Relaxed structures from a DFT study of an O vacancy near the interface of amorphous Al2O3 on amorphous SiO2

They can include metastable forms and reference structures, such as a clean host or a free molecule. Learned potentials proposed many of the starting structures, and made any amorphous part.

A periodic cell (Al52O147Si35, charge +1, net moment 1 μB), relaxed in HSE06:
234
Lattice="11 0 0 0 11 0 0 0 24.3453" pbc="T T T"
Al 2.389 8.393 0.046
Al 5.373 1.001 0.126
Al 2.518 2.905 0.148
O 2.89 6.335 0.206
Si 7.136 7.413 0.264
O 1.063 1.953 0.385
Si 8.907 5.148 0.425
O 4.189 8.708 0.359
O 4.093 2.158 0.52
Al 6.015 4.819 0.598
O 2.363 10.281 0.607
Al 0.866 0.215 0.76
Al 10.533 2.804 0.859
O 9.483 1.518 1.213
O 7.662 4.35 1.165
O 6.078 6.543 1.196
Al 9.866 7.752 1.223
O 8.107 8.297 1.263
Al 3.829 10.027 1.591
O 5.148 0.191 1.74
O 9.569 6.029 1.654
O 1.877 7.982 1.701
O 2.657 3.699 1.777
Al 2.405 6.306 1.938
O 5.455 4.104 2.092
Al 4.19 2.944 2.183
O 10.938 3.548 2.412
O 0.629 10.859 2.517
Al 8.521 1.259 2.579
O 10.535 8.518 2.595
Al 7.433 9.09 2.83
O 7.503 10.833 2.792
Al 5.453 6.769 2.927
Al 1.272 9.187 2.864
Al 7.145 4.103 3.005
Al 10.337 5.143 3.003
O 1.216 5.535 2.979
O 5.839 8.447 2.994
O 7.102 2.264 3.116
Al 1.538 3.685 3.199
O 3.707 6.433 3.189
O 3.085 9.87 3.175
Al 5.941 0.855 3.259
O 4.428 1.983 3.638
O 8.772 4.373 3.711
Al 0.331 0.875 3.919
O 1.662 2 3.915
O 6.38 5.604 3.946
O 9.609 1.345 3.986
O 8.422 8.421 4.101
O 10.166 6.27 4.333
Al 10.215 7.996 4.323
O 2.785 4.066 4.442
O 0.986 8.561 4.517
Al 3.879 10.296 4.67
O 5.566 10.839 4.703
Al 3.039 5.755 4.768
Al 3.17 2.342 4.989
Al 9.13 5.196 5.349
Al 9.415 2.385 5.403
O 10.876 3.327 5.419
O 0.266 10.893 5.462
O 3.019 0.54 5.603
O 3.575 8.832 5.634
O 4.404 5.727 5.835
Al 6.22 5.946 5.761
Al 7.891 8.219 5.787
O 8.008 6.401 6.025
Al 1.891 8.341 5.963
O 8.383 3.648 6.084
O 2.003 6.602 6.123
Al 6.514 0.029 6.241
O 6.115 7.739 6.156
O 9.847 8.353 6.209
O 7.99 10.036 6.153
Al 9.72 10.415 6.421
Al 1.621 0.157 6.575
O 9.518 1.225 6.728
O 6.578 1.652 6.673
O 3.529 2.969 6.696
O 10.303 5.493 6.731
Al 4.752 8.542 6.892
Al 10.983 3.943 7.019
O 6.093 4.599 7.024
Al 7.105 3.177 7.161
Al 4.331 4.561 7.266
O 5.661 9.982 7.317
O 1.694 9.524 7.355
Al 9.822 6.93 7.606
O 1.284 1.454 7.699
O 1.544 4.242 7.693
Al 1.833 5.958 7.828
Al 2.522 2.822 8.248
O 10.118 10.495 8.206
Al 10.529 1.341 8.271
O 10.132 3.115 8.372
O 3.525 5.869 8.351
O 0.46 6.974 8.463
O 4 8.753 8.525
O 8.79 8.139 8.587
O 8.719 5.719 8.739
O 7.356 3.322 8.964
O 4.243 3.616 8.986
Al 2.434 9.387 9.008
Al 5.68 9.563 9.046
Al 8.896 9.757 9.169
Al 8.975 4.07 9.316
Al 7.737 6.995 9.414
O 7.309 10.309 9.51
O 6.203 7.878 9.621
O 5.036 0.086 9.746
Al 5.822 3.656 9.836
O 1.915 2.722 9.941
O 2.421 10.847 9.991
O 10.844 1.006 10.134
Al 3.695 5.327 10.134
O 1.719 5.458 10.196
Al 0.662 6.896 10.242
O 1.887 8.22 10.294
O 5.595 5.28 10.416
Al 6.587 0.657 10.563
Al 1.622 1.237 10.829
O 8.252 1.242 10.857
O 9.745 4.151 10.877
Si 9.633 0.524 11.121
O 5.919 2.414 11.117
O 7.771 6.72 11.138
O 3.986 6.862 11.124
O 10.276 7.405 11.137
Al 4.003 10.801 11.148
Al 5.841 6.945 11.229
Al 1.501 3.954 11.274
Si 2.905 7.964 11.618
O 3.299 4.145 11.684
O 3.657 9.3 11.909
O 5.762 10.933 11.985
O 3.082 0.978 12.087
Si 9.042 7.087 12.128
O 0.902 2.312 12.178
O 7.573 4.006 12.274
Si 9.163 4.289 12.381
O 10.131 0.563 12.64
Si 6.417 2.981 12.623
O 0.874 4.904 12.62
O 1.925 7.338 12.715
O 6.013 7.769 12.774
O 9.3 5.766 13.008
O 8.562 8.296 13.08
Si 10.747 1.955 13.296
O 5.277 3.866 13.342
Si 3.674 4.035 13.284
O 9.702 3.15 13.362
Si 6.069 0.263 13.543
O 6.852 1.697 13.508
Si 1.602 5.966 13.563
Si 3.221 1.119 13.728
Si 7.071 8.421 13.789
O 3.07 2.703 14.001
O 3.047 5.326 14.03
O 6.878 10.023 14.121
O 4.639 0.54 14.229
O 2.113 0.21 14.445
O 0.072 1.643 14.823
O 0.647 6.419 14.752
O 7.059 7.719 15.235
Si 1.039 0.606 15.598
Si 10.978 6.517 16.205
O 0.273 10.332 16.158
O 9.805 5.422 16.431
O 10.333 7.983 16.443
O 1.793 1.355 16.776
Si 6.876 7.833 16.838
O 5.403 7.297 17.226
O 1.158 6.282 17.26
Si 10.694 9.316 17.277
O 7.115 9.406 17.276
O 7.797 6.707 17.538
O 8.158 1.175 17.582
O 1.72 3.757 17.671
Si 8.841 5.503 17.743
O 8.193 4.001 17.927
O 3.22 8.326 17.927
O 9.457 9.977 18.047
Si 1.867 2.229 18.112
Si 7.972 10.58 18.06
Si 1.874 5.25 18.252
O 3.43 5.695 18.267
Si 4.232 7.113 18.292
O 0.723 8.953 18.448
Si 8.013 2.51 18.568
O 3.305 1.987 18.81
O 9.749 6.051 18.974
Si 2.216 8.984 18.999
O 0.753 1.715 19.189
O 6.531 2.275 19.209
O 2.613 10.507 19.242
O 7.28 10.754 19.523
O 1.12 5.254 19.692
O 9.062 2.427 19.822
O 4.74 7.252 19.841
Si 3.331 0.781 19.892
Si 6.336 0.938 20.125
O 4.832 0.396 20.195
Si 10.673 5.737 20.267
O 2.366 8.11 20.354
Si 0.809 1.393 20.794
O 9.737 4.694 21.058
Si 3.694 7.508 21.06
O 2.397 1.234 21.16
Si 9.585 3.125 21.201
O 10.995 0.099 21.286
O 10.984 6.833 21.377
O 6.634 1.31 21.638
O 0.077 2.601 21.565
O 3.4 6.188 21.928
O 4.333 8.611 22.051
O 9.929 8.972 22.126
O 8.562 2.83 22.411
Si 10.122 10.51 22.531
Si 0.012 7.862 22.605
O 8.694 0.229 22.715
Si 7.722 1.504 22.794
O 1.52 8.34 22.93
O 2.51 4.064 23.259
Si 3.447 5.36 23.31
Si 5.061 9.146 23.353
O 5.113 10.717 23.382
O 6.477 8.375 23.539
O 4.973 4.907 23.622
O 8 6.219 23.9
O 10.482 7.345 24.044
O 10.838 10.515 23.961
O 6.899 1.721 24.165
O 10.001 4.155 24.235

A periodic cell (Al52O147Si35, charge +1, net moment 1 μB), relaxed in HSE06:
234
Lattice="11 0 0 0 11 0 0 0 24.3453" pbc="T T T"
Al 2.402 8.381 0.048
Al 5.384 1.003 0.137
Al 2.539 2.916 0.154
O 2.897 6.341 0.215
Si 7.139 7.42 0.287
O 1.087 1.961 0.383
Si 8.921 5.157 0.425
O 4.203 8.697 0.377
O 4.108 2.163 0.534
Al 6.028 4.826 0.6
O 2.386 10.277 0.594
Al 0.896 0.218 0.731
Al 10.555 2.814 0.847
O 9.497 1.532 1.192
O 7.677 4.356 1.164
O 6.079 6.546 1.21
Al 9.865 7.764 1.234
O 8.101 8.29 1.309
Al 3.841 10.031 1.589
O 9.589 6.035 1.654
O 1.857 7.978 1.698
O 5.162 0.191 1.753
O 2.678 3.718 1.783
Al 2.409 6.308 1.948
O 5.475 4.107 2.097
Al 4.207 2.952 2.194
O 10.964 3.551 2.405
O 0.659 10.862 2.486
Al 8.538 1.257 2.553
O 10.506 8.553 2.609
O 7.515 10.838 2.787
Al 5.455 6.762 2.94
Al 7.425 9.097 2.87
Al 1.279 9.189 2.861
Al 7.162 4.101 3
Al 10.354 5.147 3.002
O 1.223 5.541 3.002
O 5.838 8.439 3.029
O 7.129 2.263 3.117
Al 1.56 3.695 3.206
O 3.709 6.434 3.198
O 3.105 9.866 3.175
Al 5.965 0.859 3.265
O 4.466 1.988 3.646
O 8.794 4.357 3.697
Al 0.373 0.889 3.877
O 1.703 2.007 3.906
O 9.639 1.32 3.955
O 6.396 5.601 3.955
O 8.396 8.538 4.212
O 10.135 6.291 4.319
Al 10.212 8.018 4.327
O 2.815 4.071 4.445
O 1.006 8.528 4.492
Al 3.919 10.253 4.674
O 5.62 10.818 4.714
Al 3.039 5.763 4.787
Al 3.205 2.341 4.988
Al 9.148 5.167 5.336
Al 9.429 2.378 5.359
O 10.876 3.343 5.378
O 0.363 10.893 5.4
O 3.085 0.529 5.596
O 3.571 8.785 5.618
Al 6.234 5.934 5.767
O 4.41 5.758 5.851
Al 7.928 8.178 5.9
O 8.038 6.37 6.033
Al 1.873 8.321 5.962
O 8.376 3.616 6.055
O 1.99 6.585 6.147
O 6.142 7.718 6.214
O 9.908 8.422 6.156
Al 6.461 0.015 6.303
Al 9.867 10.404 6.341
O 8.008 10.004 6.54
Al 1.684 0.16 6.561
O 9.573 1.193 6.654
O 6.597 1.626 6.724
O 3.538 2.962 6.691
O 10.303 5.449 6.725
Al 4.711 8.459 6.902
Al 10.991 3.896 7.009
O 6.092 4.581 7.007
Al 7.117 3.17 7.166
Al 4.329 4.556 7.272
O 1.684 9.524 7.333
O 5.545 9.958 7.297
O 1.29 1.442 7.679
O 1.543 4.217 7.684
Al 9.786 6.824 7.651
Al 1.814 5.933 7.865
O 10.096 10.456 8.156
Al 10.529 1.288 8.283
Al 2.529 2.807 8.256
O 10.11 3.073 8.346
O 8.604 8.068 8.337
O 3.519 5.854 8.353
Al 8.511 9.803 8.418
O 0.419 6.955 8.467
O 3.934 8.707 8.526
O 8.735 5.705 8.793
O 7.354 3.333 8.961
O 4.239 3.599 8.975
Al 2.374 9.37 9.014
Al 5.566 9.551 9.047
Al 8.986 4.031 9.338
Al 7.692 6.997 9.405
O 7.215 10.322 9.378
O 6.153 7.884 9.625
O 4.97 0.089 9.734
Al 5.815 3.652 9.833
O 1.891 2.702 9.931
O 2.375 10.83 9.984
O 10.808 0.959 10.114
Al 3.677 5.314 10.142
O 1.697 5.443 10.159
Al 0.629 6.878 10.251
O 1.853 8.197 10.299
O 5.576 5.278 10.404
Al 6.568 0.635 10.523
Al 1.546 1.218 10.816
O 8.231 1.185 10.797
O 9.779 4.13 10.881
Si 9.58 0.371 11.087
O 5.893 2.395 11.091
O 7.732 6.732 11.127
O 3.957 6.845 11.131
O 10.238 7.364 11.125
Al 3.957 10.806 11.143
Al 5.812 6.945 11.236
Al 1.463 3.936 11.263
Si 2.88 7.956 11.618
O 3.272 4.137 11.665
O 3.644 9.29 11.884
O 5.745 10.914 11.953
O 3.03 0.966 12.082
Si 9.008 7.082 12.12
O 0.866 2.319 12.163
O 7.568 3.975 12.206
Si 9.153 4.276 12.372
O 10.086 0.572 12.614
Si 6.406 2.964 12.589
O 0.858 4.925 12.594
O 1.91 7.347 12.731
O 5.985 7.753 12.786
O 9.252 5.754 12.997
O 8.538 8.28 13.087
Si 10.699 1.94 13.268
O 5.271 3.863 13.301
Si 3.664 4.026 13.263
O 9.68 3.159 13.378
Si 6.053 0.251 13.51
O 6.835 1.686 13.482
Si 1.589 5.962 13.559
Si 3.199 1.111 13.717
Si 7.05 8.414 13.79
O 3.065 2.698 13.987
O 3.037 5.316 14.011
O 6.854 10.016 14.108
O 4.623 0.53 14.195
O 2.106 0.205 14.458
O 0.05 1.631 14.795
O 0.638 6.399 14.758
O 7.043 7.723 15.243
Si 1.015 0.612 15.587
Si 10.972 6.52 16.209
O 0.26 10.339 16.168
O 9.801 5.426 16.446
O 10.329 7.987 16.445
O 1.76 1.377 16.765
Si 6.868 7.84 16.843
O 5.395 7.305 17.235
O 1.154 6.298 17.268
Si 10.686 9.32 17.282
O 7.105 9.414 17.283
O 7.789 6.716 17.545
O 8.152 1.182 17.595
O 1.722 3.776 17.666
Si 8.834 5.513 17.753
O 8.187 4.01 17.943
O 3.216 8.341 17.939
Si 1.858 2.245 18.099
O 9.447 9.977 18.056
Si 7.964 10.585 18.067
Si 1.868 5.263 18.256
O 3.424 5.71 18.285
Si 4.227 7.126 18.301
O 0.714 8.956 18.456
Si 8.008 2.517 18.578
O 3.299 1.99 18.79
O 9.738 6.064 18.986
Si 2.207 8.995 19.007
O 0.747 1.747 19.187
O 6.527 2.284 19.224
O 2.597 10.52 19.251
O 7.272 10.759 19.532
O 1.111 5.258 19.696
O 9.056 2.431 19.833
O 4.74 7.268 19.85
Si 3.324 0.797 19.885
Si 6.329 0.944 20.133
O 4.823 0.41 20.198
Si 10.666 5.743 20.274
O 2.366 8.126 20.366
Si 0.807 1.416 20.787
O 9.727 4.702 21.065
Si 3.694 7.519 21.067
O 2.395 1.263 21.153
Si 9.578 3.133 21.208
O 10.998 0.113 21.264
O 10.984 6.83 21.391
O 0.07 2.61 21.576
O 6.626 1.308 21.652
O 3.402 6.196 21.934
O 4.339 8.61 22.07
O 9.942 8.984 22.11
O 8.555 2.84 22.42
Si 10.132 10.523 22.511
Si 0.013 7.873 22.606
O 8.702 0.236 22.708
Si 7.725 1.506 22.797
O 1.524 8.334 22.939
O 2.522 4.071 23.265
Si 3.455 5.369 23.313
Si 5.068 9.146 23.368
O 5.108 10.717 23.401
O 4.982 4.917 23.629
O 6.493 8.39 23.562
O 8.003 6.232 23.915
O 10.857 10.535 23.937
O 10.466 7.376 24.048
O 6.912 1.714 24.178
O 10.018 4.17 24.231

A periodic cell (Al52O147Si35), relaxed in HSE06:
234
Lattice="11 0 0 0 11 0 0 0 24.3453" pbc="T T T"
Al 5.356 1.004 0.13
Al 2.375 8.414 0.056
Al 2.497 2.906 0.157
O 2.876 6.336 0.218
Si 7.121 7.418 0.27
O 1.04 1.953 0.38
Si 8.885 5.15 0.428
O 4.176 8.714 0.361
O 4.075 2.16 0.518
Al 5.988 4.824 0.604
O 2.361 10.292 0.61
Al 0.857 0.217 0.771
Al 10.51 2.804 0.863
O 9.456 1.519 1.209
O 7.636 4.355 1.158
O 6.058 6.548 1.193
Al 9.848 7.755 1.242
O 8.091 8.304 1.266
Al 3.822 10.024 1.61
O 5.136 0.195 1.739
O 9.552 6.031 1.651
O 1.865 7.995 1.706
O 2.632 3.688 1.783
Al 2.384 6.316 1.949
O 5.429 4.104 2.089
Al 4.167 2.944 2.192
O 10.916 3.545 2.41
O 0.617 10.859 2.522
Al 8.508 1.268 2.591
O 10.524 8.52 2.61
Al 7.414 9.097 2.842
O 7.49 10.84 2.794
Al 5.431 6.778 2.932
Al 1.258 9.187 2.886
Al 7.125 4.112 3.012
Al 10.314 5.141 3.005
O 1.189 5.532 2.959
O 5.812 8.459 2.97
O 7.082 2.272 3.107
Al 1.512 3.685 3.21
O 3.685 6.438 3.196
O 3.07 9.873 3.186
Al 5.925 0.862 3.266
O 4.409 1.983 3.639
O 8.751 4.389 3.699
Al 0.317 0.869 3.936
O 1.642 2.001 3.92
O 6.356 5.609 3.933
O 9.602 1.364 3.986
O 8.402 8.399 4.091
O 10.166 6.267 4.332
Al 10.2 7.992 4.346
O 2.767 4.068 4.44
O 0.979 8.551 4.53
Al 3.865 10.292 4.689
O 5.548 10.838 4.692
Al 3.035 5.752 4.79
Al 3.152 2.339 4.999
Al 9.416 2.39 5.42
O 10.859 3.368 5.403
Al 9.134 5.197 5.361
O 0.244 10.888 5.465
O 2.99 0.534 5.604
O 3.574 8.816 5.631
O 4.407 5.715 5.832
Al 6.219 5.944 5.762
Al 7.887 8.215 5.791
O 7.99 6.393 5.995
Al 1.891 8.333 5.978
O 8.38 3.656 6.075
O 2.006 6.595 6.135
O 7.98 10.04 6.103
Al 6.514 0.032 6.232
O 6.107 7.738 6.158
O 9.824 8.337 6.209
Al 9.69 10.428 6.461
Al 1.592 0.149 6.592
O 6.575 1.667 6.616
O 9.507 1.242 6.74
O 3.535 2.965 6.688
O 10.3 5.514 6.742
Al 4.747 8.54 6.903
Al 10.986 3.96 7.021
O 6.099 4.593 7.011
Al 7.11 3.173 7.157
Al 4.345 4.551 7.275
O 5.636 9.996 7.289
O 1.705 9.514 7.358
Al 9.843 6.95 7.643
O 1.282 1.472 7.686
O 1.557 4.244 7.678
Al 1.855 5.952 7.856
Al 2.523 2.815 8.242
O 10.147 10.491 8.186
Al 10.526 1.334 8.314
O 3.553 5.87 8.348
O 10.133 3.133 8.357
O 0.487 6.972 8.478
O 4.014 8.749 8.532
O 8.864 8.165 8.641
O 8.714 5.731 8.735
O 7.362 3.318 8.954
O 4.265 3.615 8.975
Al 2.449 9.385 9.018
Al 5.733 9.592 9.027
Al 8.978 4.076 9.313
Al 7.784 7.036 9.431
Al 9.022 9.774 9.358
O 7.343 10.329 9.419
O 6.231 7.89 9.621
O 5.074 0.104 9.732
Al 5.836 3.645 9.843
O 1.95 2.73 9.934
O 2.44 10.858 9.969
O 10.854 1.061 10.127
Al 3.72 5.325 10.136
O 1.754 5.452 10.18
Al 0.686 6.883 10.259
O 1.902 8.216 10.311
O 5.609 5.275 10.417
Al 6.674 0.637 10.545
Al 1.581 1.238 10.796
O 8.29 1.243 10.936
O 9.754 4.189 10.865
Si 9.63 0.328 11.066
O 5.919 2.409 11.119
O 4.008 6.865 11.12
Al 4.03 10.826 11.119
O 7.794 6.725 11.151
Al 5.864 6.947 11.216
O 10.317 7.345 11.188
Al 1.526 3.944 11.275
Si 2.939 7.976 11.62
O 3.322 4.147 11.69
O 3.691 9.317 11.881
O 5.799 10.924 11.964
O 3.088 0.973 12.075
O 0.934 2.338 12.168
Si 9.065 7.055 12.156
O 7.575 4.003 12.26
Si 9.166 4.266 12.367
O 10.216 0.506 12.587
Si 6.432 2.964 12.613
O 0.904 4.94 12.597
O 1.993 7.359 12.755
O 6.025 7.762 12.771
O 9.297 5.728 13.036
O 8.584 8.252 13.127
Si 10.746 1.909 13.227
O 9.706 3.112 13.325
O 5.301 3.857 13.348
Si 3.699 4.018 13.286
Si 6.09 0.251 13.52
O 6.853 1.694 13.527
Si 1.64 5.971 13.56
Si 3.24 1.1 13.707
Si 7.082 8.412 13.786
O 3.101 2.684 14.005
O 3.066 5.303 14.045
O 6.897 10.012 14.118
O 4.653 0.505 14.208
O 2.139 0.196 14.449
O 0.078 1.634 14.774
O 0.68 6.41 14.759
O 7.031 7.714 15.242
Si 1.036 0.61 15.559
O 0.273 10.337 16.142
Si 10.991 6.518 16.195
O 9.816 5.426 16.436
O 10.341 7.982 16.433
O 1.766 1.363 16.759
Si 6.867 7.831 16.837
O 1.153 6.291 17.278
O 5.403 7.285 17.252
Si 10.695 9.324 17.254
O 7.102 9.405 17.28
O 7.801 6.714 17.538
O 8.156 1.18 17.576
O 1.697 3.761 17.679
Si 8.847 5.513 17.74
O 8.199 4.008 17.927
O 3.213 8.315 17.931
O 9.451 9.978 18.026
Si 7.968 10.582 18.046
Si 1.848 2.225 18.093
Si 1.861 5.25 18.262
O 3.421 5.686 18.287
Si 4.224 7.104 18.306
O 0.716 8.967 18.439
Si 8.015 2.515 18.558
O 3.29 1.985 18.79
O 9.743 6.06 18.981
Si 2.206 8.983 18.994
O 0.744 1.704 19.18
O 6.532 2.284 19.2
O 2.617 10.502 19.238
O 7.28 10.761 19.513
O 1.108 5.253 19.705
O 9.061 2.427 19.816
Si 3.325 0.785 19.876
O 4.722 7.251 19.858
Si 6.336 0.945 20.113
O 4.83 0.412 20.18
Si 10.661 5.739 20.277
O 2.347 8.114 20.354
Si 0.805 1.4 20.786
O 2.393 1.237 21.146
O 9.713 4.696 21.058
Si 3.67 7.513 21.071
Si 9.581 3.125 21.196
O 10.981 0.119 21.294
O 10.973 6.824 21.398
O 0.084 2.622 21.546
O 6.635 1.312 21.626
O 3.373 6.193 21.938
O 4.314 8.618 22.056
O 9.934 8.978 22.115
O 8.57 2.811 22.408
Si 10.114 10.514 22.537
Si 0.006 7.868 22.616
O 8.677 0.214 22.724
Si 7.713 1.497 22.794
O 1.517 8.342 22.933
O 2.492 4.066 23.267
Si 3.426 5.364 23.321
Si 5.047 9.151 23.357
O 5.108 10.722 23.376
O 6.463 8.376 23.538
O 4.956 4.912 23.618
O 7.99 6.23 23.9
O 10.835 10.518 23.962
O 10.472 7.373 24.058
O 6.878 1.726 24.153
O 9.977 4.156 24.235

A periodic cell (Al52O148Si35), relaxed in r2SCAN:
235
Lattice="11 0 0 0 11 0 0 0 24.3453" pbc="T T T"
Al 2.468 8.435 0.079
Al 5.357 0.952 0.158
Al 2.557 2.92 0.152
O 2.936 6.255 0.207
Si 7.214 7.389 0.199
O 4.288 8.589 0.297
O 1.137 1.935 0.437
Si 8.996 5.136 0.44
O 4.103 2.146 0.546
Al 6.077 4.781 0.553
O 2.569 10.21 0.723
Al 1.092 0.178 0.8
Al 10.596 2.793 0.884
O 7.729 4.332 1.14
O 6.161 6.516 1.141
O 9.462 1.57 1.177
Al 9.927 7.739 1.241
O 8.165 8.305 1.198
O 9.616 6.023 1.696
O 1.923 7.93 1.699
O 5.197 0.153 1.752
O 2.668 3.751 1.776
Al 4.133 9.739 1.772
Al 2.426 6.24 1.923
O 5.488 4.092 2.041
Al 4.2 2.969 2.198
O 10.97 3.569 2.434
O 0.743 10.843 2.534
Al 8.534 1.295 2.563
O 10.593 8.536 2.595
O 5.733 8.56 2.667
Al 7.427 9.125 2.721
Al 5.457 6.805 2.846
O 7.551 10.852 2.77
Al 1.388 9.156 2.893
Al 7.16 4.113 2.985
O 7.109 2.279 3.113
Al 10.341 5.136 3.089
O 1.264 5.548 3.088
Al 1.562 3.686 3.238
O 3.738 6.434 3.154
Al 5.938 0.87 3.255
O 3.179 9.727 3.271
O 4.438 1.988 3.633
O 8.763 4.386 3.737
Al 0.344 0.843 3.922
O 6.373 5.63 3.856
O 9.65 1.404 3.951
O 1.632 2.02 3.985
O 8.383 8.375 3.984
Al 10.24 8.016 4.294
O 2.867 4.044 4.421
O 10.166 6.285 4.409
O 1.034 8.529 4.526
O 5.567 10.767 4.603
Al 2.99 5.763 4.734
Al 3.919 10.159 4.817
Al 3.189 2.301 5.001
Al 9.402 2.44 5.378
O 10.783 3.527 5.44
Al 9.102 5.21 5.428
O 0.241 10.88 5.445
O 3.017 0.486 5.611
Al 7.783 8.211 5.649
Al 6.17 5.953 5.664
O 6.019 7.797 5.703
O 4.355 5.763 5.828
O 3.59 8.704 5.779
O 7.925 6.426 5.996
Al 1.904 8.299 6.005
O 8.345 3.66 6.108
O 1.927 6.54 6.117
O 9.888 8.429 6.116
O 7.952 10.003 6.07
Al 6.478 10.995 6.139
O 6.541 1.649 6.442
Al 9.663 10.443 6.407
Al 1.589 0.136 6.574
O 9.505 1.249 6.676
O 3.477 2.955 6.704
O 6.04 4.563 6.943
O 10.153 5.574 6.916
Al 4.891 8.302 7.01
Al 7.029 3.126 7.111
Al 10.865 4.006 7.111
O 5.488 10.018 7.134
Al 4.299 4.553 7.238
O 1.61 9.512 7.359
Al 10.021 7.21 7.475
O 1.223 1.438 7.693
O 1.473 4.248 7.705
Al 1.847 5.949 7.842
Al 2.436 2.806 8.239
O 9.982 10.479 8.184
Al 10.453 1.297 8.308
O 3.541 5.882 8.337
O 10.033 3.075 8.389
O 0.56 7.097 8.419
O 6.103 7.807 8.431
O 8.844 8.005 8.535
O 3.926 8.848 8.612
O 7.182 3.038 8.926
O 8.243 5.426 8.875
Al 5.586 9.668 8.851
O 4.154 3.622 8.995
Al 7.498 6.933 9.046
Al 2.339 9.397 9.021
Al 8.876 9.614 9.258
Al 8.785 3.889 9.366
O 7.209 10.166 9.435
O 5.005 0.18 9.668
Al 5.727 3.52 9.841
O 1.836 2.743 9.934
O 2.351 10.873 9.973
Al 3.655 5.284 10.12
O 1.697 5.475 10.13
O 10.782 1.034 10.169
Al 0.624 6.908 10.214
O 1.846 8.219 10.358
Al 6.597 0.576 10.504
O 5.538 5.144 10.513
O 8.214 1.204 10.812
Al 1.508 1.257 10.82
O 9.498 9.878 10.85
O 9.687 4.025 10.873
O 7.443 7.122 10.872
O 10.141 7.251 10.988
O 4.015 6.853 11.121
Al 3.952 10.829 11.055
Si 9.582 0.439 11.176
O 5.782 2.324 11.154
Al 1.393 3.981 11.248
Al 5.792 6.615 11.533
Si 2.923 7.978 11.623
O 3.197 4.147 11.699
Si 8.824 7.189 11.892
O 3.685 9.318 11.868
O 5.747 10.844 11.922
O 2.998 0.963 12.052
O 0.858 2.405 12.207
O 7.489 3.864 12.239
Si 9.05 4.291 12.331
O 0.765 5.056 12.52
Si 6.31 2.879 12.63
O 10.018 0.736 12.706
O 8.927 5.832 12.763
O 2.012 7.378 12.798
O 8.442 8.308 12.996
O 5.97 7.414 13.06
Si 10.68 2.089 13.323
O 5.203 3.841 13.337
Si 3.587 3.98 13.29
Si 5.967 0.145 13.497
O 6.728 1.602 13.542
O 9.699 3.35 13.453
Si 1.544 5.995 13.549
Si 3.126 1.054 13.689
Si 7.056 8.304 13.873
O 3.025 2.637 14.016
O 2.927 5.247 14.058
O 6.694 9.883 14.148
O 4.522 0.411 14.165
O 1.986 0.191 14.422
O 0.569 6.426 14.743
O 0.058 1.781 14.857
O 7.269 7.696 15.351
Si 0.957 0.66 15.591
Si 10.95 6.535 16.217
O 0.122 10.423 16.163
O 9.764 5.459 16.478
O 10.33 8.009 16.478
O 1.78 1.314 16.796
Si 6.932 7.832 16.922
O 5.431 7.282 17.19
O 1.144 6.272 17.262
Si 10.678 9.357 17.296
O 7.112 9.416 17.361
O 8.198 1.177 17.68
O 1.694 3.735 17.673
O 7.805 6.728 17.719
Si 8.863 5.517 17.835
O 3.237 8.302 17.89
O 8.229 4.008 18.023
Si 1.859 2.205 18.123
Si 7.984 10.579 18.149
Si 1.882 5.234 18.236
O 3.445 5.666 18.203
Si 4.249 7.085 18.249
O 9.457 9.945 18.155
O 0.773 9.021 18.415
Si 8.053 2.515 18.663
O 3.303 1.988 18.828
O 9.816 6.039 19.04
Si 2.262 8.986 18.975
O 0.752 1.697 19.22
O 2.716 10.491 19.238
O 6.567 2.29 19.3
O 7.29 10.751 19.611
O 1.189 5.246 19.714
O 4.752 7.214 19.8
Si 3.361 0.787 19.92
O 9.096 2.432 19.924
Si 6.375 0.954 20.221
O 4.858 0.459 20.294
Si 10.753 5.728 20.325
O 2.387 8.097 20.326
Si 0.818 1.367 20.826
Si 3.723 7.499 21.034
O 9.825 4.693 21.144
O 2.405 1.201 21.183
O 10.997 0.07 21.3
Si 9.631 3.127 21.303
O 0.069 6.851 21.407
O 0.118 2.568 21.643
O 6.725 1.302 21.724
O 3.43 6.19 21.92
O 4.398 8.623 21.976
O 9.981 8.963 22.245
O 8.606 2.845 22.519
Si 10.198 10.512 22.617
Si 0.104 7.86 22.657
O 8.778 0.239 22.855
Si 7.779 1.503 22.915
O 1.614 8.363 22.944
O 2.577 4.023 23.211
Si 3.501 5.334 23.29
Si 5.129 9.104 23.305
O 6.555 8.324 23.445
O 5.198 10.675 23.374
O 5.043 4.888 23.564
O 8.123 6.207 23.873
O 0.016 10.54 23.994
O 10.615 7.303 24.094
O 6.888 1.715 24.242
O 10.122 4.17 24.252
